Relaxed surfaces of K5BrC2N4 (I4/mmm)

Miller indices refer to the conventional cell with roughly a = 8.0 Å, c = 7.5 Å. A slab's termination, or an adsorbate's site, needn't be the most stable one. Unless it was free, the lattice is the bulk crystal's, which may come from another functional.

A (001) slab (3 Br, 6 C, 15 K and 12 N atoms), relaxed in r2SCAN+rVV10:
36
Lattice="7.9392 0 0 0 7.9392 0 0 0 26.757" pbc="T T F"
K 6.307 1.632 8.144
K 1.632 6.307 8.144
K 3.97 3.97 9.273
C 3.97 0 9.509
N 4.086 1.232 9.505
N 6.707 3.853 9.505
C 0 3.97 9.509
N 1.232 4.086 9.505
N 3.853 6.707 9.505
Br 0 0 10.103
K 2.035 2.035 11.389
K 5.905 5.905 11.389
K 5.89 2.05 11.617
K 2.05 5.89 11.617
K 0 0 13.378
N 2.732 0 13.378
C 3.97 0 13.378
N 5.207 0 13.378
N 0 2.732 13.378
C 0 3.97 13.378
Br 3.97 3.97 13.378
N 0 5.207 13.378
K 2.05 2.05 15.14
K 5.89 5.89 15.14
K 5.905 2.035 15.368
K 2.035 5.905 15.368
Br 0 0 16.654
C 3.97 0 17.248
C 0 3.97 17.248
N 3.853 1.232 17.252
N 1.232 3.853 17.252
N 6.707 4.086 17.252
N 4.086 6.707 17.252
K 3.97 3.97 17.484
K 1.632 1.632 18.613
K 6.307 6.307 18.613

A (001) slab (3 Br, 6 C, 15 K and 12 N atoms), relaxed in r2SCAN+rVV10 with the first 12 atoms held:
36
Lattice="7.9392 0 0 0 7.9392 0 0 0 24.8908" pbc="T T F"
Br 0 0 11.512
C 3.97 0 11.512
N 3.97 1.237 11.512
C 0 3.97 11.512
N 1.237 3.97 11.512
K 3.97 3.97 11.512
N 6.702 3.97 11.512
N 3.97 6.702 11.512
K 1.985 1.985 13.378
K 5.954 1.985 13.378
K 1.985 5.954 13.378
K 5.954 5.954 13.378
K 0 0 6.702
N 2.739 0 7.732
C 3.97 0 7.715
N 5.2 0 7.732
N 0 2.739 7.732
C 0 3.97 7.715
N 0 5.2 7.732
Br 3.97 3.97 8.313
K 1.95 1.95 9.468
K 5.989 1.95 9.468
K 1.95 5.989 9.468
K 5.989 5.989 9.468
K 0 0 15.07
Br 3.97 3.97 15.296
N 2.732 0 15.482
C 3.97 0 15.47
N 5.208 0 15.482
N 0 2.732 15.482
C 0 3.97 15.47
N 0 5.208 15.482
K 2.053 2.053 17.156
K 5.886 2.053 17.156
K 2.053 5.886 17.156
K 5.886 5.886 17.156

A (211) slab (4 Br, 8 C, 20 K and 16 N atoms), relaxed in r2SCAN+rVV10 with the first 18 atoms held:
48
Lattice="6.7413 0 0 -0.5422 10.8838 0 0 0 28.2814" pbc="T T F"
N 5.742 9.204 11.986
N 3.675 5.639 12.09
K 1.304 0.233 13.089
K 4.675 0.233 13.089
K 1.033 5.675 13.089
C 4.404 5.675 13.089
N 5.133 5.711 14.089
N 3.066 2.146 14.193
C 2.337 3.012 14.692
K 5.708 3.012 14.692
Br 2.066 8.454 14.692
K 5.437 8.454 14.692
N 1.609 3.878 15.192
N 6.284 0.313 15.296
C 0.271 0.349 16.296
K 3.642 0.349 16.296
K 0 5.791 16.296
K 3.371 5.791 16.296
K 1.963 2.386 7.568
N -0.186 3.88 8.241
Br 3.816 7.943 8.24
C 5.366 3.64 8.446
K 0.489 8.689 8.449
N 4.177 3.447 8.749
N 1.504 0.288 9.116
K 2.024 5.358 9.437
K 5.535 0.775 9.473
C 2.319 0.248 10.036
K 5.417 5.738 10.098
N 0.499 7.524 10.948
N 3.14 0.217 10.966
K 3.13 8.363 11.342
K 3.301 2.942 11.46
C -0.25 8.365 11.472
Br -0.067 2.865 11.716
N 1.006 0.399 17.296
N 5.188 7.681 17.526
K 1.129 8.655 17.747
K 1.622 3.075 17.787
Br 4.926 3.241 17.889
C 4.46 8.495 18.098
N 1.453 5.862 18.524
N 3.73 9.316 18.68
K 5.846 0.498 19.1
C 2.24 5.848 19.49
K 5.58 5.833 19.611
N 3.014 5.855 20.446
K 2.851 8.334 20.957

A (101) slab (2 Br, 4 C, 10 K and 8 N atoms), relaxed in r2SCAN+rVV10 with the first 11 atoms held:
24
Lattice="6.7413 0 0 -2.0664 6.4168 0 0 0 24.5652" pbc="T T F"
K 1.033 1.703 10.499
C 4.404 1.703 10.499
Br 0 4.911 10.499
K 3.371 4.911 10.499
N 3.675 2.234 11.347
K 3.1 0.197 13.218
C 6.47 0.197 13.218
N 0.458 1.198 13.218
K 2.066 3.406 13.218
K 5.437 3.406 13.218
N 3.675 5.614 13.218
K 6.566 0.128 7.584
N 1.536 2.258 7.72
C 2.269 3.259 7.71
N 2.996 4.263 7.72
K 3.289 0.079 8.019
K 5.608 3.262 8.019
N 5.122 1.18 9.617
N 0.549 4.512 14.965
Br 3.869 2.093 15.683
C -0.276 5.112 15.69
K 0.543 1.898 16.085
K 3.035 5.318 16.085
N -1.081 5.699 16.388

A (103) slab (5 Br, 10 C, 25 K and 20 N atoms), relaxed in r2SCAN+rVV10 with the first 24 atoms held:
60
Lattice="7.9392 0 0 -3.9696 12.48 0 0 0 28.6189" pbc="T T F"
C 0 2.672 12.529
N 1.237 2.672 12.529
K 3.97 2.672 12.529
N 6.702 2.672 12.529
K -1.985 8.912 12.529
K 1.985 8.912 12.529
N 3.97 5.279 13.346
K 1.985 0.22 13.716
K 5.954 0.22 13.716
Br 0 6.46 13.716
C 3.97 6.46 13.716
N 3.97 7.64 14.086
K 1.985 4.008 14.903
K 5.954 4.008 14.903
N -1.237 10.248 14.903
C 0 10.248 14.903
N 1.237 10.248 14.903
K 3.97 10.248 14.903
N 0 0.375 15.72
C 0 1.556 16.09
Br 3.97 1.556 16.09
K -1.985 7.795 16.09
K 1.985 7.795 16.09
N 0 2.736 16.46
K 0 0.78 6.919
N -1.241 12.335 7.817
C 0 12.335 7.803
N 1.241 12.335 7.817
N 0 2.562 8.765
C 0 3.729 9.158
K -2.021 10.212 9.185
K 2.021 10.212 9.185
K 0 7.422 9.356
N 0 4.895 9.562
K 1.951 1.281 10.02
K 5.989 1.281 10.02
N 2.73 7.725 10.144
C 3.97 7.717 10.14
N 5.209 7.725 10.144
N 0 10.24 11.033
K 1.978 5.269 11.263
K 5.961 5.269 11.263
C 0 11.418 11.402
Br 3.97 11.358 11.58
N 3.97 0.122 11.773
K 0 5.39 17.195
K -1.835 11.5 17.25
K 1.835 11.5 17.25
N 2.732 5.332 17.491
C 3.97 5.334 17.483
N 5.207 5.332 17.491
N 0 7.864 18.075
K 1.979 2.881 18.335
K 5.96 2.881 18.335
Br 3.97 9.266 18.272
C 0 9.077 18.396
N 0 10.252 18.72
K -1.993 7.051 19.588
K 1.993 7.051 19.588
Br 0 4.478 20.359
